Relaxed structures: I-42d AgAlS2(101) on F-43m InAs(110)

3 cells of AgAlS2(101) on 4 of InAs(110), with [1-3-1] along [1-1-1]; the film is strained by +3.6% and +0.6% in the plane and −2.0% along its normal. The learned potential PET-MAD placed the film on the substrate, for up to three pairs of terminations. DFT then relaxed up to 6 Å on each side of the interface, with the rest of the substrate held and the rest of the film rigid, and the same atoms of each slab alone.

The interface (24 Ag, 24 Al, 44 As, 44 In and 48 S atoms), relaxed in r2SCAN+rVV10:
184
Lattice="8.6093 6.0877 0 -8.6093 6.0877 0 0 0 56" pbc="T T F"
As -2.147 1.722 7.054
As 2.158 1.722 7.054
As -2.147 7.81 7.054
As 2.158 7.81 7.054
In 0.003 0.433 7.786
In -4.302 6.521 7.786
In 0.003 6.521 7.786
In 4.307 6.521 7.786
In -2.143 3.034 9.365
In 2.162 3.034 9.365
In -2.143 9.122 9.365
In 2.162 9.122 9.365
As -4.296 4.554 9.488
As 0.009 4.555 9.488
As 4.314 4.554 9.488
As 0.009 10.642 9.488
In 0.003 0.021 11.64
As -2.148 1.553 11.581
As 2.156 1.553 11.581
In -4.301 6.109 11.64
In 0.003 6.109 11.64
In 4.308 6.109 11.64
As -2.148 7.641 11.581
As 2.156 7.641 11.581
In -2.152 3.044 13.757
In 2.152 3.044 13.757
As -4.305 4.566 13.757
As 0 4.566 13.757
As 4.305 4.566 13.757
In -2.152 9.132 13.757
In 2.152 9.132 13.757
As 0 10.653 13.757
In 0 0 15.91
As -2.152 1.522 15.91
As 2.152 1.522 15.91
In -4.305 6.088 15.91
In 0 6.088 15.91
In 4.305 6.088 15.91
As -2.152 7.61 15.91
As 2.152 7.61 15.91
In -2.152 3.044 18.062
In 2.152 3.044 18.062
As -4.305 4.566 18.062
As 0 4.566 18.062
As 4.305 4.566 18.062
In -2.152 9.132 18.062
In 2.152 9.132 18.062
As 0 10.653 18.062
In 0 0 20.214
As -2.152 1.522 20.214
As 2.152 1.522 20.214
In -4.305 6.088 20.214
In 0 6.088 20.214
In 4.305 6.088 20.214
As -2.152 7.61 20.214
As 2.152 7.61 20.214
In -2.152 3.044 22.367
In 2.152 3.044 22.367
As -4.305 4.566 22.367
As 0 4.566 22.367
As 4.305 4.566 22.367
In -2.152 9.132 22.367
In 2.152 9.132 22.367
As 0 10.653 22.367
In 0.004 0.059 24.465
As 2.166 1.55 24.538
In -0.014 6.034 24.544
In -4.299 6.091 24.524
In 4.273 6.102 24.494
As -2.142 7.609 24.512
As 2.118 7.602 24.491
As 6.432 7.606 24.507
As 4.275 4.561 26.632
In -2.109 9.232 26.585
In 2.118 9.209 26.572
As 0.013 10.752 26.613
In -2.237 2.905 26.745
As -0.051 4.415 26.694
As -4.276 4.534 26.659
In 2.198 2.969 26.779
In -0.201 6.437 28.317
In -4.125 6.172 28.705
In 4.018 6.194 28.653
As 1.972 7.755 28.709
In -0.034 0.107 28.755
As 6.326 7.514 28.936
As -2.212 7.996 28.879
As -6.35 7.572 28.952
Ag -4.42 8.852 30.467
Ag -1.587 3.169 30.628
Ag 1.516 9.253 30.614
S -2.84 5.314 30.834
S 3.468 5.141 30.947
S 0.361 11.338 31.069
Ag -0.978 7.276 31.206
Ag 4.974 7.272 31.409
Ag -6.641 7.315 31.572
S 0.412 3.184 32.234
S -2.422 9.167 32.35
S 3.421 9.125 32.364
Al 1.963 4.852 32.592
Al -3.861 4.831 32.756
Al -1.005 10.88 32.777
S 0.734 6.735 33.063
S 6.509 6.706 33.349
S -5.024 6.699 33.366
Al -0.966 2.513 33.928
Al 1.892 8.529 33.911
Al -3.876 8.58 33.958
S -2.392 4.226 34.381
S 3.251 4.179 34.35
S 0.448 10.209 34.393
Ag -0.899 6.23 35.006
Ag -6.8 6.129 35.119
Ag 4.709 6.139 35.084
S 0.197 1.916 35.766
S -2.673 8.004 35.766
S 3.067 8.004 35.766
Ag -3.942 3.808 36.414
Ag 1.798 3.808 36.414
Ag -1.072 9.895 36.414
S -5.304 5.836 37.19
S 0.436 5.836 37.19
S 6.175 5.835 37.19
Al -1.023 1.478 37.614
Al -3.893 7.566 37.614
Al 1.847 7.566 37.614
S -2.162 3.355 38.21
S 3.578 3.355 38.21
S 0.708 9.443 38.21
Al -6.761 5.23 38.81
Al -1.021 5.23 38.81
Al 4.718 5.23 38.81
S 0.434 0.87 39.233
S -2.436 6.958 39.233
S 3.303 6.957 39.233
Ag -3.937 2.894 40.007
Ag 1.802 2.894 40.007
Ag -1.068 8.982 40.007
S -5.543 4.786 40.656
S 0.197 4.786 40.656
S 5.936 4.786 40.656
Ag -3.942 6.678 41.304
Ag 1.798 6.678 41.304
Ag 7.537 6.678 41.304
S -2.434 2.618 42.079
S 3.306 2.618 42.079
S 0.436 8.705 42.079
Al -1.023 4.348 42.504
Al 4.716 4.348 42.504
Al 1.846 10.435 42.504
S -7.902 6.225 43.1
S -2.162 6.225 43.1
S 3.578 6.225 43.1
Al 1.848 2.013 43.7
Al -1.022 8.1 43.7
Al 4.718 8.1 43.7
S 0.434 3.74 44.123
S -2.436 9.827 44.123
S 3.303 9.827 44.123
Ag -3.934 5.738 44.944
Ag 1.805 5.738 44.944
Ag 7.545 5.738 44.944
S -5.557 7.618 45.541
S 0.182 7.618 45.541
S 5.922 7.618 45.541
Ag -0.923 3.255 46.26
Ag -3.792 9.343 46.26
Ag 1.947 9.343 46.26
S -2.334 5.313 46.903
S 3.405 5.313 46.903
S 0.535 11.4 46.903
Al -6.724 7.136 47.438
Al -0.985 7.136 47.438
Al 4.755 7.136 47.438
Al -4.245 4.858 47.932
Al 1.495 4.858 47.932
Al -1.375 10.946 47.932
S 0.689 2.819 48.176
S -2.18 8.907 48.176
S 3.559 8.906 48.176
S -5.272 6.46 48.963
S 0.467 6.46 48.963
S 6.207 6.46 48.963

The strained slab of I-42d AgAlS2(101) alone (24 Ag, 24 Al and 48 S atoms), relaxed in r2SCAN+rVV10:
96
Lattice="8.6093 6.0877 0 -8.6093 6.0877 0 0 0 32" pbc="T T F"
S -2.987 5.362 6.846
S 2.752 5.362 6.846
S -0.117 11.45 6.846
Ag -1.14 3.973 7.256
Ag 4.599 3.973 7.256
Ag 1.73 10.06 7.256
Ag -7.048 6.72 8.105
Ag -1.308 6.72 8.105
Ag 4.431 6.72 8.105
S 0.56 2.972 8.557
S -2.31 9.06 8.557
S 3.429 9.06 8.557
Al -3.803 4.812 8.824
Al 1.936 4.812 8.824
Al -0.934 10.9 8.824
S -4.998 6.654 9.511
S 0.742 6.654 9.511
S 6.481 6.654 9.511
Al -1.005 2.445 10.132
Al -3.875 8.533 10.132
Al 1.864 8.533 10.132
S -2.444 4.148 10.548
S 3.296 4.148 10.548
S 0.426 10.236 10.548
Ag -6.776 6.15 11.288
Ag -1.037 6.15 11.288
Ag 4.703 6.15 11.287
S 0.191 1.917 11.97
S -2.679 8.005 11.97
S 3.06 8.005 11.97
Ag -3.948 3.808 12.617
Ag 1.792 3.808 12.617
Ag -1.078 9.896 12.617
S -5.31 5.836 13.393
S 0.429 5.836 13.393
S 6.169 5.836 13.393
Al -1.03 1.479 13.818
Al -3.899 7.566 13.818
Al 1.84 7.566 13.818
S -2.168 3.356 14.413
S 3.571 3.356 14.413
S 0.701 9.443 14.413
Al -6.767 5.231 15.013
Al -1.028 5.231 15.013
Al 4.712 5.231 15.013
S 0.427 0.871 15.436
S -2.442 6.958 15.436
S 3.297 6.958 15.436
Ag -3.944 2.895 16.21
Ag 1.796 2.895 16.21
Ag -1.074 8.982 16.21
S -5.549 4.787 16.859
S 0.191 4.787 16.859
S 5.93 4.787 16.859
Ag -3.948 6.678 17.507
Ag 1.792 6.678 17.507
Ag 7.531 6.678 17.507
S -2.44 2.618 18.283
S 3.299 2.618 18.283
S 0.43 8.706 18.283
Al -1.03 4.348 18.707
Al 4.71 4.348 18.707
Al 1.84 10.436 18.707
S -7.908 6.225 19.303
S -2.168 6.225 19.303
S 3.571 6.225 19.303
Al 1.842 2.013 19.903
Al -1.028 8.101 19.903
Al 4.712 8.101 19.903
S 0.427 3.74 20.326
S -2.442 9.828 20.326
S 3.297 9.828 20.326
Ag -3.941 5.739 21.147
Ag 1.799 5.739 21.147
Ag 7.538 5.739 21.147
S -5.564 7.618 21.744
S 0.176 7.618 21.744
S 5.916 7.618 21.744
Ag -0.929 3.256 22.463
Ag -3.799 9.344 22.463
Ag 1.941 9.344 22.463
S -2.341 5.314 23.106
S 3.399 5.314 23.106
S 0.529 11.401 23.106
Al -6.731 7.137 23.642
Al -0.991 7.137 23.642
Al 4.748 7.137 23.642
Al -4.251 4.859 24.135
Al 1.489 4.859 24.135
Al -1.381 10.947 24.135
S 0.683 2.82 24.38
S -2.187 8.907 24.38
S 3.553 8.907 24.38
S -5.279 6.461 25.166
S 0.461 6.461 25.166
S 6.2 6.461 25.166

The interface (24 Ag, 24 Al, 44 As, 44 In and 48 S atoms), relaxed in r2SCAN+rVV10:
184
Lattice="8.6093 6.0877 0 -8.6093 6.0877 0 0 0 56" pbc="T T F"
As -2.147 1.722 7.078
As 2.158 1.722 7.078
As -2.147 7.81 7.078
As 2.158 7.81 7.078
In 0.003 0.433 7.81
In -4.302 6.521 7.81
In 0.003 6.521 7.81
In 4.307 6.521 7.81
In -2.143 3.034 9.39
In 2.162 3.034 9.39
In -2.143 9.122 9.39
In 2.162 9.122 9.39
As -4.296 4.554 9.512
As 0.009 4.555 9.512
As 4.314 4.554 9.512
As 0.009 10.642 9.512
As -2.148 1.553 11.605
As 2.156 1.553 11.605
As -2.148 7.641 11.605
As 2.156 7.641 11.605
In 0.003 0.021 11.664
In -4.301 6.109 11.664
In 0.003 6.109 11.664
In 4.308 6.109 11.664
In -2.152 3.044 13.781
In 2.152 3.044 13.781
As -4.305 4.566 13.781
As 0 4.566 13.781
As 4.305 4.566 13.781
In -2.152 9.132 13.781
In 2.152 9.132 13.781
As 0 10.653 13.781
In 0 0 15.934
As -2.152 1.522 15.934
As 2.152 1.522 15.934
In -4.305 6.088 15.934
In 0 6.088 15.934
In 4.305 6.088 15.934
As -2.152 7.61 15.934
As 2.152 7.61 15.934
In -2.152 3.044 18.086
In 2.152 3.044 18.086
As -4.305 4.566 18.086
As 0 4.566 18.086
As 4.305 4.566 18.086
In -2.152 9.132 18.086
In 2.152 9.132 18.086
As 0 10.653 18.086
In 0 0 20.238
As -2.152 1.522 20.238
As 2.152 1.522 20.238
In -4.305 6.088 20.238
In 0 6.088 20.238
In 4.305 6.088 20.238
As -2.152 7.61 20.238
As 2.152 7.61 20.238
In -2.152 3.044 22.391
In 2.152 3.044 22.391
As -4.305 4.566 22.391
As 0 4.566 22.391
As 4.305 4.566 22.391
In -2.152 9.132 22.391
In 2.152 9.132 22.391
As 0 10.653 22.391
In -4.259 6.081 24.533
In 0.004 6.124 24.494
In 4.291 6.096 24.536
As -6.439 7.535 24.47
In 8.581 6.07 24.591
As -2.139 7.65 24.559
As 6.437 7.609 24.552
As 2.145 7.65 24.557
In 2.252 3.022 26.539
As 0.016 4.368 26.453
In -2.255 3.068 26.692
As 4.366 4.544 26.686
As -4.383 4.581 26.683
In -2.074 9.112 26.774
In 2.063 9.108 26.775
As -0.027 10.771 26.868
In 0.246 5.914 28.479
In 4.143 6.345 28.578
As 2.274 1.61 28.737
In -4.224 6.099 28.842
As -1.91 7.39 28.75
In -0.083 0.325 28.933
As -2.332 1.75 28.986
As 1.988 7.736 28.975
S 0.268 4.213 30.54
S -2.416 10.424 30.505
S -5 4.264 30.559
Al 1.774 2.541 30.924
Al -1.421 8.462 30.939
Al 5.03 8.573 31.047
S 0.676 0.503 31.517
S 3.775 6.721 31.562
S -2.291 6.629 31.928
Al 1.902 10.804 32.042
Al 4.828 4.831 32.176
S 0.451 9.048 32.231
Al -1.006 4.851 32.308
S 3.29 3.124 32.482
S -2.288 3.029 32.778
Ag 1.832 7.159 33.233
Ag -1.038 0.875 33.389
Ag -4.173 7.21 33.572
S -5.61 5.173 33.974
S 5.996 5.105 34.076
S 0.319 5.252 34.075
Ag -0.805 9.316 34.477
Ag 1.885 3.301 34.653
Ag -3.963 3.365 34.712
S 0.46 1.338 35.421
S 3.299 7.405 35.395
S -2.392 7.46 35.442
Al -6.731 5.715 35.86
Al -0.991 5.715 35.86
Al 4.748 5.715 35.86
S -2.13 3.838 36.455
S 3.61 3.838 36.455
S 0.74 9.926 36.455
Al -0.989 1.963 37.055
Al -3.859 8.05 37.055
Al 1.88 8.05 37.055
S -5.274 6.323 37.478
S 0.466 6.323 37.478
S 6.205 6.323 37.478
Ag -3.905 4.299 38.252
Ag 1.834 4.299 38.252
Ag -1.035 10.387 38.252
S 0.229 2.407 38.901
S -2.641 8.495 38.901
S 3.099 8.495 38.901
Ag -6.779 6.603 39.549
Ag -1.04 6.603 39.549
Ag 4.7 6.603 39.549
S -2.402 4.576 40.325
S 3.338 4.576 40.325
S 0.468 10.663 40.325
Al -0.991 2.845 40.75
Al -3.861 8.933 40.75
Al 1.879 8.933 40.75
S -5 7.056 41.345
S 0.74 7.056 41.345
S 6.48 7.056 41.345
Al -3.859 5.181 41.945
Al 1.88 5.181 41.945
Al -0.989 11.268 41.945
S 0.466 3.454 42.368
S -2.404 9.541 42.368
S 3.336 9.541 42.368
Ag 1.834 1.429 43.142
Ag -1.035 7.517 43.142
Ag 4.704 7.517 43.142
S -2.641 5.625 43.791
S 3.099 5.625 43.791
S 0.229 11.713 43.791
Ag -1.005 3.774 44.462
Ag 4.735 3.774 44.462
Ag 1.865 9.861 44.462
S -2.4 1.775 45.207
S -5.27 7.863 45.207
S 0.47 7.863 45.207
Al -3.842 6.151 45.627
Al 1.898 6.151 45.627
Al 7.637 6.151 45.627
S -4.967 4.272 46.246
S 0.773 4.272 46.246
S -2.097 10.36 46.246
Al 1.98 2.438 46.938
Al -0.89 8.526 46.938
Al 4.85 8.526 46.938
S 0.605 0.591 47.192
S -2.265 6.679 47.192
S 3.475 6.679 47.192
Ag -1.303 4.324 47.639
Ag 4.436 4.324 47.639
Ag 1.567 10.412 47.639
Ag -1.134 1.556 48.461
Ag -4.004 7.644 48.461
Ag 1.736 7.644 48.461
S -2.947 2.965 48.925
S 2.793 2.965 48.925
S -0.077 9.053 48.925

The strained slab of I-42d AgAlS2(101) alone (24 Ag, 24 Al and 48 S atoms), relaxed in r2SCAN+rVV10:
96
Lattice="8.6093 6.0877 0 -8.6093 6.0877 0 0 0 32" pbc="T T F"
S -5.247 4.061 6.826
S 0.492 4.061 6.826
S -2.378 10.149 6.826
S -7.882 6.508 7.617
S -2.142 6.508 7.617
S 3.597 6.508 7.617
Al 1.542 2.461 7.831
Al -1.328 8.549 7.831
Al 4.411 8.548 7.831
Al -6.692 4.735 8.362
Al -0.953 4.734 8.362
Al 4.786 4.735 8.362
S -2.308 2.914 8.889
S 3.431 2.915 8.89
S 0.562 9.003 8.889
Ag -0.906 0.834 9.511
Ag -3.776 6.922 9.512
Ag 1.963 6.923 9.512
S -5.535 5.217 10.26
S 0.205 5.217 10.26
S 5.944 5.217 10.26
Ag -3.889 3.346 10.86
Ag 1.85 3.346 10.861
Ag -1.02 9.434 10.861
S 0.453 1.337 11.662
S -2.416 7.425 11.662
S 3.323 7.425 11.662
Al -6.733 5.716 12.1
Al -0.994 5.716 12.1
Al 4.746 5.716 12.1
S -2.132 3.839 12.696
S 3.607 3.839 12.696
S 0.737 9.926 12.696
Al -0.992 1.963 13.296
Al -3.862 8.051 13.296
Al 1.878 8.051 13.296
S -5.276 6.324 13.718
S 0.463 6.324 13.718
S 6.203 6.324 13.718
Ag -3.908 4.299 14.493
Ag 1.832 4.299 14.493
Ag -1.038 10.387 14.493
S 0.226 2.408 15.142
S -2.643 8.495 15.142
S 3.096 8.495 15.142
Ag -6.782 6.604 15.789
Ag -1.042 6.604 15.789
Ag 4.697 6.604 15.789
S -2.405 4.576 16.565
S 3.335 4.576 16.565
S 0.465 10.664 16.565
Al -0.994 2.846 16.99
Al -3.864 8.934 16.99
Al 1.876 8.934 16.99
S -5.002 7.057 17.585
S 0.737 7.057 17.585
S 6.477 7.057 17.585
Al -3.862 5.181 18.185
Al 1.878 5.181 18.185
Al -0.992 11.269 18.185
S 0.463 3.454 18.608
S -2.407 9.542 18.608
S 3.333 9.542 18.608
Ag 1.832 1.43 19.382
Ag -1.038 7.517 19.382
Ag 4.701 7.517 19.382
S -2.643 5.626 20.031
S 3.096 5.626 20.031
S 0.226 11.713 20.031
Ag -1.008 3.774 20.703
Ag 4.732 3.774 20.703
Ag 1.862 9.862 20.703
S -2.403 1.776 21.448
S -5.272 7.864 21.448
S 0.467 7.864 21.448
Al -3.845 6.151 21.867
Al 1.895 6.151 21.867
Al 7.634 6.151 21.867
S -4.97 4.272 22.486
S 0.77 4.272 22.486
S -2.1 10.36 22.486
Al 1.977 2.438 23.178
Al -0.893 8.526 23.178
Al 4.847 8.526 23.178
S 0.602 0.592 23.432
S -2.267 6.68 23.432
S 3.472 6.68 23.432
Ag -1.306 4.325 23.88
Ag 4.433 4.325 23.88
Ag 1.564 10.413 23.88
Ag -1.137 1.557 24.701
Ag -4.007 7.644 24.701
Ag 1.733 7.644 24.701
S -2.949 2.965 25.166
S 2.79 2.965 25.166
S -0.08 9.053 25.166
